Relaxed structures: amorphous SiO2/HfO2 with an oxide layer of 75% Sn and 25% B

Each slab has the added oxide between SiO2 below and HfO2 above. Learned potentials melted, quenched and relaxed it. DFT then relaxed only its middle, for up to 12 steps.

A slab (B2Hf24O111Si24Sn6), relaxed in r2SCAN:
167
Lattice="10.5 0 0 0 10.5 0 0 0 29" pbc="T T F"
O 4.976 3.59 5.328
O 7.311 4.863 5.379
O 5.118 6.359 5.388
O 6.064 8.851 5.44
O 5.819 0.955 5.529
O 8.697 2.614 5.634
O 8.28 0.032 5.66
O 0.345 1.408 5.706
O 3.318 1.573 5.806
Si 5.746 4.946 5.844
O 3.46 8.271 6.043
Si 4.845 2.131 6.08
O 9.864 5.05 6.137
Si 5.002 7.804 6.118
Si 6.719 10.214 6.065
Si 9.296 1.217 6.21
Si 8.514 4.124 6.191
Si 1.825 1.175 6.384
O 1.703 10.051 6.389
O 1.164 7.209 6.595
Si 2.095 8.552 6.87
Si 0.31 5.913 7.169
O 5.679 4.941 7.477
O 5.481 2.404 7.59
O 1.847 2.175 7.672
O 7.958 3.794 7.688
O 5.318 7.782 7.718
O 6.62 9.999 7.702
O 9.252 0.925 7.839
O 1.253 4.799 7.901
Si 6.4 3.652 8.161
O 9.771 6.56 8.194
O 2.117 8.838 8.468
Si 1.799 3.466 8.65
Si 5.643 9.071 8.651
O 8.858 8.914 8.868
O 4.357 10.012 8.969
Si 8.957 0.044 9.181
O 3.231 4.033 9.188
Si 9.455 7.511 9.463
O 6.298 3.554 9.742
Si 2.984 9.529 9.676
O 7.598 0.421 10.034
O 1.103 2.728 9.983
O 6.109 8.407 10.011
O 4.674 6.173 10.106
O 10.191 0.407 10.152
O 2.241 0.278 10.344
Si 3.58 4.999 10.44
O 8.246 6.864 10.367
O 0.27 7.537 10.438
Si 0.956 1.246 10.716
Si 4.939 7.589 10.802
O 3.553 8.438 10.799
O 2.299 5.815 10.925
Si 5.979 3.86 11.296
O 4.383 4.084 11.52
Si 1.009 6.57 11.55
Si 7.265 10.467 11.578
O 6.858 5.121 11.738
O 8.829 3.018 11.753
Si 7.658 7.513 11.767
O 8.01 9.064 11.823
O 5.666 10.438 11.907
O 0.098 5.322 11.955
O 5.932 7.449 12.145
B 7.819 2.254 12.211
O 6.481 2.622 12.213
O 0.878 1.3 12.332
Sn 8.743 4.909 12.3
O 8.049 0.959 12.597
O 1.476 7.525 12.783
O 8.488 6.821 12.939
O 3.424 9.188 13.698
O 3.747 6.635 13.834
Sn 4.977 10.426 13.76
Si 2.56 7.842 13.943
Si 0.734 1.236 13.964
O 8.777 4.284 14.226
Sn 5.645 7.333 14.279
O 10.375 2.536 14.423
O 6.34 9.145 14.448
O 10.349 10.42 14.46
O 2.18 1.275 14.654
O 6.781 5.852 14.656
B 9.903 3.695 14.84
O 2.669 4.1 14.828
O 4.975 1.293 15.072
O 1.914 7.663 15.429
Sn 8.499 5.83 15.634
Hf 3.412 2.501 15.745
Sn 3.575 5.577 15.75
O 9.512 7.547 15.652
Sn 9.274 9.54 15.82
O 10.257 4.512 15.875
O 4.799 7.216 16.102
O 4.88 4.112 16.153
O 7.785 9.886 17.054
Hf 0.905 7.446 17.234
O 2.186 2.736 17.337
O 2.222 5.674 17.273
O 7.421 5.735 17.324
O 10.389 9.224 17.474
O 4.621 2.101 17.638
O 7.155 2.348 17.644
O 9.894 2.516 17.667
O 4.933 9.389 17.738
O 10.171 5.97 17.803
Hf 0.635 4.005 17.87
Hf 6.105 0.621 17.96
Hf 5.92 3.958 17.974
Hf 5.8 7.547 17.971
O 4.847 5.795 18.106
O 2.274 7.784 18.712
O 7.508 7.753 18.972
O 2.291 0.514 19.055
Hf 3.211 2.293 19.155
Hf 8.645 2.352 19.156
Hf 3.228 5.832 19.234
Hf 8.659 5.936 19.197
Hf 3.443 9.486 19.239
Hf 8.961 9.462 19.156
O 7.454 0.467 19.368
O 2.109 4.153 19.412
O 7.452 4.229 19.351
O 4.664 3.91 19.612
O 9.96 4.159 19.636
O 4.789 0.629 19.663
O 9.919 0.634 19.694
O 4.68 7.661 19.683
O 9.938 7.681 19.702
O 3.54 2.378 21.309
O 8.791 2.374 21.308
O 3.542 5.871 21.304
O 8.789 5.876 21.304
O 3.539 9.388 21.301
O 8.788 9.387 21.3
O 0.815 2.377 21.507
O 6.065 2.373 21.498
O 0.812 5.874 21.501
O 6.064 5.869 21.505
O 0.813 9.378 21.497
O 6.062 9.373 21.501
Hf 4.946 0.624 21.79
Hf 10.197 0.626 21.792
Hf 4.947 4.12 21.795
Hf 10.199 4.123 21.796
Hf 4.952 7.622 21.791
Hf 10.2 7.626 21.788
Hf 2.283 2.375 22.895
Hf 7.53 2.371 22.89
Hf 2.285 5.874 22.886
Hf 7.535 5.87 22.889
Hf 2.284 9.378 22.885
Hf 7.535 9.375 22.886
O 1.131 0.624 23.319
O 3.573 0.626 23.263
O 6.379 0.624 23.316
O 8.822 0.623 23.265
O 1.134 4.128 23.321
O 3.575 4.125 23.267
O 6.383 4.119 23.32
O 8.822 4.125 23.264
O 1.138 7.626 23.309
O 3.576 7.627 23.256
O 6.388 7.621 23.316
O 8.827 7.627 23.257

A slab (B2Hf24O111Si24Sn6), relaxed in r2SCAN:
167
Lattice="10.5 0 0 0 10.5 0 0 0 30" pbc="T T F"
O 4.485 0.013 5.202
O 4.401 7.62 5.265
O 4.502 2.638 5.749
O 2.312 8.982 5.842
Si 3.951 9.093 5.801
O 3.802 5.15 5.944
Si 5.057 1.201 6.199
O 6.688 1.162 6.364
Si 4.222 6.594 6.545
O 2.048 3.235 6.577
Si 3.596 3.694 6.593
O 0.42 6.954 6.979
Si 1.615 8.083 7.051
O 10.227 4.294 7.202
O 8.996 0.065 7.251
O 5.656 6.439 7.288
O 4.698 9.013 7.265
O 8.428 6.353 7.477
O 2.917 7.122 7.46
Si 7.608 0.792 7.68
O 4.47 0.941 7.716
Si 0.862 3.185 7.677
Si 9.959 5.845 7.718
O 0.477 1.61 7.86
O 0.916 9.347 7.852
Si 10.395 0.1 8.113
O 4.059 3.789 8.14
Si 6.963 6.134 8.18
Si 5.059 10.08 8.413
O 6.933 4.547 8.471
O 8.03 2.126 8.552
O 6.671 10.283 8.579
O 1.39 3.783 9.103
O 10.37 5.928 9.277
Si 7.29 3.285 9.411
O 6.965 6.998 9.524
Si 4.453 3.531 9.696
O 4.15 9.771 9.674
O 10.014 10.409 9.679
O 5.835 2.687 9.857
Si 0.984 5.048 10.058
O 4.731 4.965 10.355
O 2.287 5.932 10.384
O 8.253 3.722 10.64
O 4.633 7.396 10.636
O 3.356 2.909 10.743
Si 6.263 7.407 10.908
Si 3.766 6.072 11.029
Si 9.827 0.54 11.141
O 10.255 2.082 11.074
Si 3.429 9.624 11.081
O 6.809 8.879 11.241
O 2.69 0.565 11.375
O 0.231 4.567 11.406
O 2.153 8.653 11.419
Si 9.569 3.457 11.572
O 8.3 0.437 11.675
Si 3.01 2.001 12.021
O 6.591 6.392 12.108
O 4.514 9.321 12.213
O 0.252 10.307 12.237
Si 7.585 9.672 12.414
O 3.677 5.965 12.62
Si 1.344 9.259 12.7
O 4.423 1.646 12.874
O 9.193 3.342 13.13
O 8.676 8.739 13.082
O 2.06 2.546 13.208
O 6.664 2.792 13.383
B 7.073 6.1 13.369
O 8.426 6.113 13.602
O 6.607 10.192 13.632
O 0.696 8.157 13.723
O 2.454 9.918 13.842
Sn 4.529 10.189 13.887
Si 5.25 2.494 14.046
Si 8.093 2.886 14.204
O 6.152 5.8 14.356
Hf 3.971 5.842 14.535
O 4.314 3.659 14.644
Sn 9.195 7.635 14.603
O 8.482 1.424 14.849
O 2.199 5.138 15.004
Sn 2.201 3.221 15.143
O 5.277 1.306 15.166
O 3.32 7.68 15.193
O 7.769 3.884 15.389
Sn 1.649 8.806 15.487
O 5.154 9.355 15.586
Hf 6.926 0.033 15.804
O 8.57 9.354 15.767
O 0.909 0.06 15.91
O 0.505 2.813 16.027
O 7.939 6.923 16.145
O 0.134 7.642 16.183
Hf 9.862 1.099 16.464
Hf 6.889 5.247 16.527
O 4.929 6.082 16.555
Sn 4.579 7.997 16.93
O 2.753 2.978 17.238
O 7.83 0.989 17.251
O 2.43 8.524 17.441
Hf 8.349 8.332 17.604
O 6.477 9.157 17.634
O 5.965 3.16 17.767
O 8.3 4.367 17.774
O 1.622 5.416 17.855
O 9.84 9.957 18.039
O 9.828 2.354 18.093
Hf 0.897 7.129 18.141
O 3.794 0.516 18.229
Hf 0.945 3.583 18.233
O 9.473 6.896 18.38
Sn 4.249 2.519 18.519
O 6.787 6.323 18.548
Hf 7.735 2.478 18.689
O 4.502 8.049 18.922
Hf 2.865 9.618 19.239
B 9.243 10.251 19.242
Hf 8.44 5.398 19.43
O 8.331 9.264 19.601
O 6.57 1.07 19.808
O 4.157 4.41 19.75
O 10.407 4.738 19.76
O 1.141 8.111 19.891
Hf 6.188 9.484 19.9
O 9.468 0.838 19.995
O 1.662 2.794 19.954
Hf 5.195 6.188 20.111
O 7.831 3.679 20.261
O 1.73 0.114 20.531
O 4.259 1.942 20.468
O 4.226 9.728 20.747
O 6.549 7.75 20.817
O 9.322 6.775 20.949
O 3.767 6.891 21.212
Hf 0.428 1.613 21.267
Hf 3.164 3.405 21.433
Hf 5.84 1.619 21.749
O 6.329 5.465 21.679
Hf 10.495 8.53 21.726
Hf 0.088 5.166 21.76
O 6.632 10.081 21.887
O 2.087 4.952 22.032
O 10.18 3.285 22.313
Hf 7.853 6.904 22.348
Hf 2.99 10.361 22.267
O 10.139 0.117 22.409
O 2.238 1.789 22.439
O 4.872 3.413 22.541
O 7.66 1.992 22.605
O 1.705 8.916 22.57
O 0.619 6.827 22.818
Hf 2.71 6.984 22.822
O 8.795 8.583 22.965
O 4.707 0.603 23.091
O 8.916 5.326 23.054
Hf 8.428 0.241 23.525
O 3.827 8.717 23.522
Hf 5.746 9.168 23.504
Hf 5.514 5.126 23.564
Hf 8.553 3.368 23.739
O 6.312 7.196 23.674
O 3.76 5.857 24.066
O 6.899 4.127 24.538
O 9.151 1.713 24.644
O 6.986 10.049 24.695

A slab (B2Hf24O111Si24Sn6), relaxed in r2SCAN:
167
Lattice="10.5 0 0 0 10.5 0 0 0 29" pbc="T T F"
O 0.985 2.749 5.141
O 1.237 5.369 5.267
O 4.037 5.784 5.338
O 2.121 0.061 5.514
O 10.129 0.573 5.515
O 2.299 7.861 5.492
O 9.185 4.072 5.723
Si 1.067 1.28 5.85
Si 0.334 4.105 5.838
O 6.572 4.59 5.826
Si 2.515 6.272 5.815
O 8.583 8.67 5.82
O 7.373 2.01 5.902
O 6.233 7.219 5.886
Si 5.492 5.781 6.152
Si 7.741 3.559 6.354
Si 1.964 9.177 6.389
Si 9.562 9.841 6.428
O 6.373 9.893 6.359
Si 7.108 8.425 6.519
Si 7.122 0.737 6.918
O 0.416 9.106 6.939
O 8.574 0.166 7.445
O 1.441 1.63 7.418
O 0.587 4.054 7.438
O 2.531 6.176 7.433
O 5.068 5.57 7.713
O 2.905 9.26 7.715
O 7.752 3.458 8.01
O 3.155 3.699 7.983
O 7.347 8.009 8.078
O 6.284 1.317 8.174
Si 1.657 3.068 8.155
Si 3.575 5.255 8.267
O 5.005 8.64 8.926
Si 6.956 2.511 9.079
Si 3.564 9.358 9.164
Si 6.51 8.322 9.438
O 1.462 2.958 9.738
O 3.421 5.613 9.828
O 3.859 0.262 9.899
O 5.81 3.357 9.893
O 7.603 9.335 10.13
O 7.961 1.871 10.191
O 2.411 8.695 10.155
O 10.217 8.812 10.215
O 1.018 0.506 10.413
O 6.246 7.267 10.673
Si 1.107 9.43 10.785
Si 1.611 1.911 10.948
Si 8.853 8.944 11.055
Si 3.447 5.61 11.435
O 5.305 9.543 11.444
Si 5.511 3.299 11.493
Si 4.187 0.382 11.564
O 3.02 1.656 11.655
O 5.42 1.603 11.791
O 4.405 4.363 11.912
Si 5.365 7.981 11.87
O 4.015 7.042 11.98
O 8.682 7.623 11.964
Sn 7.558 1.518 12.075
O 0.709 2.586 12.104
O 8.883 10.24 12.134
O 2.033 5.414 12.155
O 6.879 3.489 12.367
O 0.995 9.29 12.401
B 10.245 3.174 12.783
O 3.619 10.067 12.958
O 9.061 2.53 13.067
O 10.244 4.403 13.396
O 5.873 7.904 13.406
Si 8.917 7.319 13.553
Sn 1.885 10.232 13.848
Si 8.679 10.184 13.831
O 7.389 0.659 13.875
O 10.482 7.197 13.909
Sn 1.288 5.663 13.95
O 8.088 6.025 14.023
Hf 8.152 4.099 14.226
O 2.28 1.601 14.273
O 8.401 8.682 14.304
O 10.038 0.28 14.501
Sn 4.45 7.589 14.699
O 2.523 7.123 14.782
O 6.425 3.73 15.032
O 1.808 3.853 15.022
B 1.726 2.488 15.075
O 5.296 6.099 15.584
O 1.537 9.518 15.691
O 0.633 5.831 15.942
O 0.881 2.11 16.149
O 8.981 3.783 16.11
Si 5.577 4.616 16.06
O 4.539 8.859 16.164
O 4.207 3.877 16.448
Sn 0.036 0.269 16.493
Hf 0.976 7.679 16.603
O 9.709 8.938 16.784
Hf 0.58 4.065 16.86
O 6.504 4.624 17.454
O 9.148 1.325 17.58
O 2.91 1.771 17.846
Hf 8.012 3.179 17.912
O 9.808 6.792 17.925
O 6.438 7.184 17.941
O 2.596 7.493 17.86
O 6.146 2.097 18.027
Hf 4.822 8.445 18.039
Sn 4.308 3.061 18.208
O 1.949 4.639 18.217
Hf 8.284 8.28 18.185
O 6.596 9.632 18.267
O 0.935 10.37 18.355
O 9.925 3.873 18.533
O 4.248 9.969 19.205
O 4.457 4.695 19.327
Hf 6.251 5.746 19.344
Hf 2.721 6.052 19.35
Hf 2.553 0.648 19.353
Hf 6.108 0.662 19.444
Hf 9.772 0.742 19.479
O 7.811 4.471 19.545
Hf 9.648 5.643 19.54
O 8.986 9.482 19.495
O 4.527 7.153 19.813
O 7.95 1.703 19.874
O 8.044 6.991 19.908
O 0.969 1.774 20.043
O 4.43 1.876 19.978
O 0.928 6.671 20.021
O 2.712 0.598 21.598
O 6.221 0.601 21.595
O 9.723 0.601 21.591
O 2.71 5.85 21.599
O 6.22 5.855 21.595
O 9.717 5.854 21.602
O 2.715 3.122 21.797
O 6.218 3.126 21.788
O 9.716 3.128 21.789
O 2.725 8.375 21.794
O 6.225 8.378 21.786
O 9.728 8.376 21.794
Hf 0.964 2.008 22.081
Hf 4.468 2.01 22.083
Hf 7.969 2.01 22.076
Hf 0.974 7.258 22.088
Hf 4.474 7.261 22.081
Hf 7.974 7.261 22.082
Hf 2.716 4.593 23.183
Hf 6.219 4.595 23.177
Hf 9.716 4.594 23.183
Hf 2.725 9.844 23.183
Hf 6.227 9.843 23.178
Hf 9.727 9.846 23.178
O 7.978 0.635 23.546
O 4.467 5.885 23.549
O 0.969 0.633 23.552
O 4.471 0.635 23.551
O 0.962 3.442 23.609
O 4.47 3.446 23.608
O 7.966 3.444 23.605
O 0.968 5.883 23.559
O 7.965 5.887 23.555
O 0.979 8.691 23.615
O 4.48 8.693 23.609
O 7.974 8.694 23.607

A slab (B2Hf24O111Si24Sn6), relaxed in r2SCAN:
167
Lattice="10.5 0 0 0 10.5 0 0 0 29" pbc="T T F"
O 5.09 1.649 5.185
O 2.459 2.173 5.2
O 3.092 10.142 5.167
O 7.808 2.2 5.45
O 2.63 7.328 5.474
Si 3.602 1.123 5.67
O 6.095 4.151 5.711
O 10.441 2.784 5.765
O 9.418 0.23 5.928
Si 6.279 2.517 5.902
O 2.141 4.635 5.858
O 0.182 6.115 5.92
Si 3.26 8.761 6.018
Si 1.507 3.139 6.097
Si 9.194 1.832 6.226
O 4.846 8.746 6.241
Si 1.749 6.162 6.25
O 8.343 5.433 6.357
O 9.32 8.074 6.485
Si 6.777 5.261 6.702
O 6.265 6.781 6.657
O 7.219 9.412 6.78
Si 9.443 6.507 6.856
Si 8.832 9.543 6.881
Si 6.088 8.315 7.147
O 3.617 1.126 7.301
O 6.202 2.205 7.5
O 2.619 8.9 7.495
O 1.699 2.822 7.692
O 8.988 1.961 7.851
O 1.749 6.509 7.858
O 6.53 4.688 8.202
Si 3.077 2.262 8.328
O 4.138 3.494 8.428
O 9.324 9.931 8.379
O 9.465 6.393 8.488
Si 5.746 3.326 8.579
Si 2.61 7.685 8.57
O 5.972 8.357 8.78
O 3.969 6.852 8.884
Si 9.13 0.877 9.081
O 2.964 1.522 9.715
Si 5.178 7.396 9.834
O 7.785 0.998 9.987
O 2.159 8.42 9.959
O 10.382 0.962 10.132
O 6.142 3.32 10.137
Si 9.152 6.242 10.084
O 8.154 5.025 10.595
O 5.799 6.093 10.578
O 8.405 7.61 10.614
O 0.104 6.02 10.771
Si 6.589 4.699 10.934
O 4.624 8.462 10.93
Si 2.869 1.55 11.311
Si 3.088 8.875 11.262
Si 7.791 0.945 11.619
O 1.45 2.298 11.645
Si 0.071 1.436 11.692
O 2.968 10.446 11.678
O 4.049 2.445 11.929
Si 8.615 8.413 12.014
O 7.962 9.879 12.014
O 9.05 1.902 12.086
O 6.47 1.479 12.337
Sn 0.875 6.994 12.264
O 10.186 8.528 12.289
O 6.148 4.134 12.432
O 2.603 7.859 12.424
Si 5.433 2.657 12.75
O 0.426 0.438 12.912
O 7.959 7.446 13.197
O 0.708 5.711 13.673
Si 1.173 0.485 14.34
O 5.085 2.44 14.32
B 8.444 7.223 14.438
O 2.199 1.747 14.462
O 1.847 9.569 14.626
O 9.51 7.829 14.984
O 3.117 4.65 15.318
O 7.604 6.295 15.258
O 7.65 10.014 15.265
O 10.484 0.681 15.495
Sn 1.135 5.575 15.543
O 2.782 6.901 15.474
O 8.142 2.657 15.624
O 10.087 4.234 15.629
B 3.742 5.901 15.578
Sn 3.515 2.625 15.67
O 4.657 8.891 15.78
O 5.025 6.067 15.941
Sn 8.145 4.611 16.027
Sn 6.986 1.158 16.208
Hf 2.736 8.976 16.278
Sn 9.318 9.443 16.271
Hf 6.034 7.747 16.401
O 5.239 2.8 16.79
Hf 10.373 2.313 16.856
O 1.854 3.024 16.942
O 2.869 0.3 17.134
O 0.518 8.726 17.066
O 7.934 8.176 17.253
O 5.926 0.139 17.433
O 1.096 5.909 17.446
O 8.712 0.808 17.486
O 7.382 4.379 17.819
O 2.756 7.919 18.088
O 10.183 3.798 18.226
O 0.486 1.035 18.351
O 5.636 7.592 18.374
Hf 5.295 3.594 18.624
O 3.729 4.736 18.588
Hf 1.756 4.391 18.761
Hf 0.63 7.728 18.888
Hf 2.432 0.751 19.02
O 4.163 1.926 19.029
O 9.489 6.393 19.151
Hf 7.849 7.74 19.214
Hf 5.65 0.559 19.327
O 9.476 9.018 19.323
Hf 8.708 4.405 19.485
Hf 4.004 7.83 19.531
Hf 9.474 0.634 19.566
O 4.102 9.766 19.612
O 6.552 2.424 19.723
O 1.802 2.605 19.814
O 1.76 6.165 19.846
O 1.542 9.484 19.819
O 7.118 5.881 19.878
O 7.009 9.578 19.854
O 9.014 2.472 19.987
O 5.456 0.748 21.436
O 0.207 0.753 21.424
O 0.202 4.248 21.425
O 5.452 4.243 21.438
O 5.453 7.739 21.438
O 0.204 7.75 21.426
O 2.736 0.748 21.62
O 7.984 0.746 21.63
O 7.979 4.243 21.638
O 2.732 4.252 21.622
O 7.982 7.745 21.633
O 2.734 7.75 21.622
Hf 1.618 2.499 21.903
Hf 6.868 2.493 21.925
Hf 1.617 6 21.906
Hf 6.867 5.994 21.924
Hf 1.619 9.5 21.906
Hf 6.871 9.495 21.92
Hf 4.202 0.746 23.017
Hf 9.46 0.747 23.015
Hf 4.201 4.247 23.018
Hf 9.459 4.244 23.017
Hf 4.201 7.746 23.018
Hf 9.458 7.746 23.016
O 0.255 2.499 23.382
O 3.055 2.498 23.433
O 5.497 2.493 23.397
O 8.312 2.493 23.45
O 0.254 5.997 23.383
O 3.055 6 23.438
O 5.498 5.992 23.397
O 8.313 5.997 23.446
O 0.253 9.502 23.381
O 3.054 9.498 23.441
O 5.497 9.496 23.387
O 8.311 9.497 23.446

A slab (B2Hf24O111Si24Sn6), relaxed in r2SCAN:
167
Lattice="10.5 0 0 0 10.5 0 0 0 29" pbc="T T F"
O 4.387 8.602 5.123
O 2.157 7.042 5.263
O 7.006 9.18 5.288
O 1.742 9.541 5.341
O 4.971 0.527 5.533
O 9.665 8.575 5.551
Si 2.89 8.423 5.699
Si 5.517 9.542 5.84
O 10.315 5.756 5.943
O 5.868 2.868 5.978
O 2.182 4.626 6.003
O 7.888 6.806 6.047
O 10.125 0.453 6.071
O 8.047 4.34 6.147
Si 8.16 8.385 6.122
Si 1.388 6 6.24
Si 0.329 9.527 6.161
O 3.144 2.26 6.286
Si 4.702 1.822 6.444
O 0.4 2.81 6.461
Si 8.85 5.644 6.611
Si 1.938 3.24 6.766
Si 7.188 3.207 6.869
Si 9.874 1.693 7.043
O 8.286 2.009 7.025
O 3.113 8.473 7.315
O 5.635 9.435 7.453
O 8.072 8.752 7.716
O 0.643 9.047 7.698
O 1.496 6.551 7.772
O 4.987 1.571 8.037
O 8.966 5.626 8.235
Si 1.843 8.073 8.24
O 6.578 3.609 8.339
O 1.97 3.516 8.35
O 10.328 1.296 8.527
Si 6.776 9.222 8.58
Si 5.522 2.653 9.132
O 7.379 10.48 9.422
Si 2.591 2.927 9.714
O 4.165 3.283 9.694
O 5.949 8.375 9.716
Si 9.372 6.072 9.76
O 2.204 8.239 9.759
O 2.013 1.394 9.922
O 10.061 7.57 9.867
Si 0.398 1.099 10.009
O 6.239 2.055 10.431
O 7.94 6.196 10.511
O 10.404 10.127 10.477
O 10.379 5.169 10.69
Si 6.953 0.679 10.832
O 2.08 3.783 10.922
Si 9.992 8.693 11.05
O 10.269 2.166 11.056
Si 5.484 8.696 11.263
Sn 2.349 7.781 11.614
O 5.969 10.187 11.622
Si 1.106 4.748 11.705
O 8.143 0.999 11.838
O 8.585 8.399 11.799
O 3.966 8.734 11.789
Si 7.674 7.02 11.88
O 2.114 5.969 12.105
O 6.162 7.499 12.099
Si 9.202 2.138 12.28
O 0.614 8.484 12.268
O 8.499 3.572 12.479
O 0.721 3.956 13.065
O 8 6.073 13.11
O 2.272 2.167 13.542
O 9.832 1.677 13.687
Si 8.055 4.553 13.693
B 1.395 3.138 13.956
O 0.164 6.416 13.995
O 6.665 4.077 14.301
O 9.356 9.719 14.386
Sn 0.163 8.321 14.512
O 1.923 9.056 14.781
O 4.621 0.157 14.941
Si 9.297 0.749 14.928
O 3.977 3.943 14.929
O 9.133 4.78 14.905
B 9.721 6.011 14.911
Sn 3.648 1.941 14.971
O 7.779 1.157 15.338
O 1.284 3.405 15.336
O 9.337 7.056 15.746
Hf 5.943 4.222 16.143
O 10.281 0.991 16.174
Sn 2.571 4.717 16.189
O 4.183 7.844 16.194
Sn 3.24 9.579 16.186
Hf 6.324 0.202 16.312
O 7.264 9.071 16.423
O 2.572 1.094 16.452
O 5.024 2.259 16.614
O 1.446 6.259 16.593
O 6.525 6.131 16.691
O 4.326 5.037 17.168
O 7.23 3.451 17.317
Hf 7.983 7.363 17.379
Hf 0.834 1.952 17.534
Hf 4.798 6.932 17.744
O 4.642 10.229 17.678
O 2.34 3.484 17.826
O 9.944 3.392 17.944
O 2.25 8.993 17.875
O 9.87 8.387 18.056
O 6.976 0.696 18.309
Hf 1.162 7.305 18.257
Hf 3.987 1.92 18.433
Sn 8.258 2.244 18.396
O 6.337 7.936 18.565
O 8.7 6.031 18.696
O 9.835 0.949 18.802
O 2.147 1.091 18.927
O 3.1 6.474 18.868
Hf 9.696 4.636 19.618
O 0.802 5.912 19.619
Hf 6.053 9.725 19.566
Hf 9.749 9.658 19.598
Hf 2.546 4.636 19.684
Hf 2.886 9.854 19.675
O 4.146 3.371 19.832
O 4.533 0.684 19.934
O 8.185 3.243 20.091
O 4.404 8.594 20.087
O 1.047 8.789 20.091
O 7.96 9.087 20.109
O 0.971 3.448 20.15
O 9.716 9.859 21.749
O 2.708 4.609 21.755
O 6.21 4.606 21.754
O 9.708 4.608 21.753
O 2.715 9.854 21.75
O 6.21 9.858 21.752
O 2.711 2.081 21.941
O 6.207 2.08 21.945
O 9.709 2.083 21.947
O 6.213 7.327 21.942
O 9.705 7.332 21.948
O 2.709 7.329 21.951
Hf 0.96 3.198 22.233
Hf 4.458 3.2 22.235
Hf 7.957 3.198 22.236
Hf 0.958 8.445 22.233
Hf 4.462 8.446 22.234
Hf 7.959 8.448 22.233
Hf 2.712 0.61 23.332
Hf 6.208 0.612 23.336
Hf 9.711 0.61 23.334
Hf 2.706 5.86 23.34
Hf 6.209 5.862 23.337
Hf 9.704 5.86 23.339
O 0.957 4.564 23.709
O 4.456 4.568 23.71
O 7.957 4.568 23.709
O 0.963 9.814 23.704
O 4.463 9.817 23.707
O 7.963 9.821 23.701
O 0.963 1.756 23.757
O 4.457 1.761 23.763
O 7.957 1.761 23.763
O 0.953 7.006 23.763
O 4.462 7.009 23.761
O 7.955 7.012 23.768
